Relaxed structures from a DFT study of interstitial F in amorphous In-Ga-Zn oxide (In:Ga:Zn = 1:2:1)

They can include metastable forms and reference structures, such as a clean host or a free molecule. Learned potentials proposed many of the starting structures, and made any amorphous part.

A periodic cell (FGa36In18O99Zn18, charge -1), relaxed in r2SCAN:
172
Lattice="13.0226 0 0 0 13.0226 0 0 0 13.0226" pbc="T T T"
O 2.989 1.009 0.046
Ga 3.902 2.633 0.024
O 11.002 12.938 0.187
Zn 7.019 1.512 0.29
O 0.805 12.13 0.279
O 2.071 6.492 0.445
O 6.557 9.155 0.457
Ga 5.997 7.399 0.57
Zn 9.016 6.87 0.682
O 4.114 11.027 0.747
Zn 2.234 10.914 0.755
O 10.902 2.86 0.888
O 7.318 3.558 0.947
Ga 10.906 9.161 1.037
O 5.967 12.986 1.015
O 1.422 9.28 1.315
O 8.592 1.209 1.551
O 9.894 5.372 1.629
O 11.945 7.668 1.565
O 9.287 8.527 1.729
In 12.343 12.192 1.687
O 4.581 2.452 1.757
In 5.941 10.82 1.758
In 9.112 3.202 2.088
In 5.552 4.421 2.092
In 1.606 5.546 2.208
O 5.745 6.588 2.211
O 11.627 10.371 2.172
O 8.07 11.351 2.189
Zn 12.421 2.909 2.333
Ga 11.458 6.088 2.352
O 12.748 4.802 2.47
Zn 5.014 0.619 2.636
O 1.365 2.351 2.716
O 3.315 4.602 2.715
Zn 0.264 8.627 2.712
Ga 8.209 0.046 2.879
Ga 8.473 9.671 2.932
O 12.235 0.915 2.97
Ga 3.148 2.783 2.979
O 6.718 9.228 3.192
O 0.96 11.957 3.177
O 1.157 7.035 3.538
O 5.129 11.715 3.539
Ga 1.093 0.766 3.643
O 10.671 3.072 3.615
Ga 5.67 7.813 3.641
O 4.056 8.693 3.739
O 6.756 0.778 3.816
O 3.468 1.156 3.849
O 8.064 3.925 3.83
O 9.637 0.062 4.104
O 5.283 3.707 4.061
O 11.1 6.428 4.205
Ga 10.951 1.358 4.275
Zn 3.733 10.603 4.266
O 12.58 9.128 4.542
O 9.496 9.759 4.451
Ga 0.325 10.84 4.539
Zn 10.776 8.378 4.655
In 9.698 4.826 4.759
In 2.613 7.747 4.871
In 6.816 2.632 5.003
O 5.935 6.682 5.053
O 1.988 10.151 5.071
Ga 5.946 12.435 5.118
Ga 4.955 5.11 5.219
Zn 12.89 5.99 5.248
O 1.224 0.789 5.475
O 0.626 4.202 5.524
In 9.762 11.545 5.492
O 3.266 5.652 5.564
O 12.135 11.659 5.657
O 7.503 11.659 5.753
In 3.299 0.835 5.957
O 11.623 1.311 5.954
O 4.081 11.864 5.96
O 8.92 6.314 6.095
O 5.628 0.997 6.2
O 1.084 7.216 6.201
Zn 12.254 3.132 6.321
O 10.383 3.745 6.324
Ga 2.229 4.308 6.374
O 8.056 2.072 6.572
O 3.328 2.839 6.617
O 6.021 4.399 6.591
Zn 7.093 6.121 6.615
Zn 12.857 8.674 6.587
Ga 12.897 0.045 6.702
O 3.623 8.582 6.651
O 10.875 8.591 6.875
O 11.841 6.035 7.095
In 2.623 10.612 7.079
Ga 10.234 6.802 7.29
Zn 7.222 10.918 7.522
Ga 6.954 0.987 7.616
Ga 9.433 2.876 7.554
O 10.123 11.536 7.556
O 1.454 12.397 7.62
Zn 4.884 3.279 7.755
Ga 5.016 8.457 7.845
O 1.068 9.325 7.93
In 2.188 7.306 7.971
O 6.461 7.325 8.045
O 8.408 9.456 8.023
O 2.09 5.098 8.085
O 12.41 3.289 8.218
Ga 10.2 9.792 8.158
O 5.544 10.182 8.191
O 12.15 0.345 8.469
O 7.413 12.539 8.55
O 9.413 1.452 8.746
O 6.09 2.071 8.791
In 12.876 5.221 8.769
Ga 10.389 12.937 8.805
O 9.249 6.862 8.934
O 9.111 4.026 8.974
Ga 7.822 8.054 9.006
O 3.857 7.817 9.112
O 2.983 10.962 9.133
O 0.735 7.011 9.45
Ga 1.51 12.111 9.496
O 4.079 3.479 9.576
In 12.788 2.014 9.737
Ga 4.682 10.837 9.732
Ga 2.63 4.54 9.831
O 10.911 9.347 9.795
Ga 9.654 5.395 10.054
In 0.73 8.988 10.063
O 11.427 5.755 10.188
O 0.978 3.856 10.326
O 0.306 10.974 10.314
O 1.24 0.686 10.413
Ga 5.528 2.716 10.41
Zn 7.119 12.726 10.424
O 10.169 12.161 10.45
In 8.934 2.59 10.565
O 5.228 12.353 10.563
O 3.196 5.951 10.829
O 8.025 8.632 10.773
O 5.202 9.41 10.837
O 6.981 3.718 10.871
Ga 3.897 7.909 10.943
O 11.033 2.175 10.992
Zn 11.606 11.039 10.959
Ga 9.842 8.809 11.209
O 2.377 8.814 11.449
F 2.677 11.914 11.545
O 8.103 0.974 11.656
O 9.219 4.557 11.681
Ga 12 6.653 11.705
Ga 6.776 9.67 11.738
O 7.53 11.315 11.812
O 12.88 8.224 11.926
O 5.262 1.845 12.007
O 10.248 7.297 12.156
Ga 1.419 0.508 12.283
Zn 0.747 3.841 12.283
Ga 7.047 4.628 12.441
In 9.257 12.242 12.389
O 10.403 10.116 12.458
In 4.507 12.675 12.484
Ga 3.522 5.591 12.599
O 4.533 7.251 12.555
Ga 11.456 1.615 12.682
O 0.244 1.941 12.691
O 12.461 5.212 12.725
O 2.614 3.914 12.822
Zn 10.697 4.505 12.901
O 7.369 6.397 12.857
Ga 1.469 8.146 12.923
O 5.115 4.601 13.01

A periodic cell (FGa36In18O99Zn18, charge -1), relaxed in HSE06:
172
Lattice="13.0226 0 0 0 13.0226 0 0 0 13.0226" pbc="T T T"
O 2.99 1.019 0.008
Ga 3.906 2.635 0.002
O 10.979 12.95 0.192
Zn 7.037 1.513 0.294
O 0.801 12.152 0.292
O 6.529 9.171 0.448
O 2.099 6.496 0.457
Ga 5.996 7.406 0.57
Zn 9.025 6.864 0.696
Zn 2.23 10.917 0.748
O 4.114 11.055 0.772
O 10.898 2.858 0.893
O 7.317 3.577 0.966
Ga 10.89 9.16 1.038
O 5.97 12.991 1.008
O 1.414 9.281 1.288
O 8.583 1.239 1.586
O 9.912 5.371 1.639
O 11.924 7.672 1.58
O 4.564 2.459 1.736
O 9.27 8.541 1.724
In 12.326 12.181 1.671
In 5.935 10.83 1.77
In 9.115 3.216 2.101
In 5.517 4.425 2.079
In 1.629 5.572 2.221
O 5.709 6.594 2.203
O 11.61 10.376 2.155
O 8.048 11.358 2.225
Zn 12.414 2.921 2.344
O 12.778 4.816 2.448
Ga 11.473 6.083 2.365
Zn 5.041 0.634 2.638
O 1.342 2.299 2.723
O 3.293 4.566 2.721
Zn 0.266 8.628 2.697
Ga 8.211 0.054 2.889
Ga 3.116 2.75 2.943
Ga 8.46 9.674 2.937
O 12.202 0.89 2.961
O 6.711 9.22 3.176
O 0.923 11.942 3.176
O 1.195 7.067 3.52
O 10.694 3.073 3.615
Ga 5.661 7.815 3.635
O 5.139 11.718 3.551
Ga 1.019 0.739 3.652
O 6.765 0.786 3.828
O 4.056 8.697 3.764
O 3.528 1.188 3.851
O 8.114 3.907 3.86
O 5.342 3.749 4.045
O 9.623 0.07 4.132
O 11.107 6.413 4.216
Ga 10.943 1.358 4.273
Zn 3.743 10.604 4.294
O 12.581 9.128 4.54
O 9.49 9.758 4.452
Ga 0.317 10.837 4.549
Zn 10.782 8.384 4.662
In 9.717 4.82 4.784
In 2.613 7.754 4.88
In 6.827 2.639 4.995
O 5.94 6.693 5.046
O 1.981 10.161 5.087
Ga 5.955 12.442 5.116
Ga 4.968 5.121 5.214
Zn 12.875 5.976 5.299
O 1.249 0.741 5.466
O 0.631 4.198 5.54
O 3.273 5.648 5.547
In 9.738 11.539 5.489
O 12.124 11.65 5.659
O 7.496 11.65 5.756
In 3.318 0.85 5.92
O 11.67 1.31 5.922
O 4.069 11.877 5.967
O 8.931 6.298 6.11
O 5.63 0.995 6.194
O 1.084 7.218 6.196
Zn 12.257 3.125 6.347
O 10.377 3.711 6.33
Ga 2.241 4.311 6.368
O 8.028 2.091 6.587
O 3.322 2.833 6.62
O 6.011 4.414 6.593
Zn 7.09 6.137 6.611
Zn 12.867 8.685 6.593
Ga 12.896 0.028 6.696
O 3.617 8.582 6.657
O 10.878 8.586 6.886
O 11.83 6.02 7.116
In 2.615 10.624 7.082
Ga 10.234 6.804 7.303
Zn 7.211 10.924 7.533
O 10.11 11.533 7.544
Ga 6.93 0.996 7.618
Ga 9.407 2.879 7.564
O 1.414 12.361 7.627
Zn 4.877 3.291 7.756
Ga 5.01 8.465 7.849
O 1.089 9.313 7.937
In 2.194 7.303 7.958
O 6.458 7.34 8.043
O 8.396 9.454 8.03
O 2.103 5.104 8.075
O 12.43 3.296 8.236
Ga 10.183 9.792 8.151
O 5.529 10.187 8.194
O 12.138 0.364 8.449
O 7.393 12.552 8.549
O 9.411 1.454 8.749
O 6.069 2.071 8.797
In 12.883 5.22 8.78
Ga 10.388 12.941 8.785
O 9.238 6.853 8.937
O 9.111 4.02 8.986
Ga 7.819 8.05 9.01
O 3.856 7.807 9.104
O 2.987 10.989 9.125
O 0.746 7.008 9.425
Ga 1.489 12.097 9.491
O 4.097 3.513 9.583
In 12.781 2.008 9.736
Ga 4.674 10.839 9.738
Ga 2.634 4.55 9.821
O 10.871 9.34 9.79
Ga 9.661 5.391 10.055
In 0.773 8.968 10.062
O 11.428 5.775 10.175
O 0.992 3.852 10.313
O 0.312 10.937 10.305
O 1.21 0.666 10.411
Ga 5.538 2.74 10.41
O 10.204 12.157 10.425
Zn 7.108 12.729 10.428
In 8.95 2.592 10.573
O 5.23 12.329 10.6
O 3.186 5.958 10.825
O 8.013 8.616 10.778
O 5.207 9.408 10.825
O 6.997 3.719 10.891
Ga 3.91 7.901 10.931
Zn 11.605 10.985 10.928
O 11.037 2.164 10.995
Ga 9.824 8.799 11.212
O 2.395 8.803 11.446
F 2.671 11.903 11.561
O 8.122 0.974 11.652
O 9.24 4.554 11.675
Ga 11.995 6.653 11.701
Ga 6.772 9.675 11.734
O 7.571 11.298 11.783
O 12.906 8.2 11.907
O 5.268 1.857 11.996
O 10.254 7.301 12.164
Ga 1.41 0.512 12.279
Zn 0.758 3.841 12.267
In 9.286 12.24 12.327
O 10.407 10.103 12.448
Ga 7.042 4.631 12.458
O 4.557 7.237 12.528
In 4.5 12.681 12.499
Ga 3.527 5.592 12.586
Ga 11.457 1.619 12.689
O 0.24 1.944 12.68
O 12.463 5.21 12.701
O 2.627 3.917 12.802
Zn 10.705 4.506 12.913
O 7.372 6.395 12.881
Ga 1.482 8.136 12.914
O 5.117 4.607 13.008
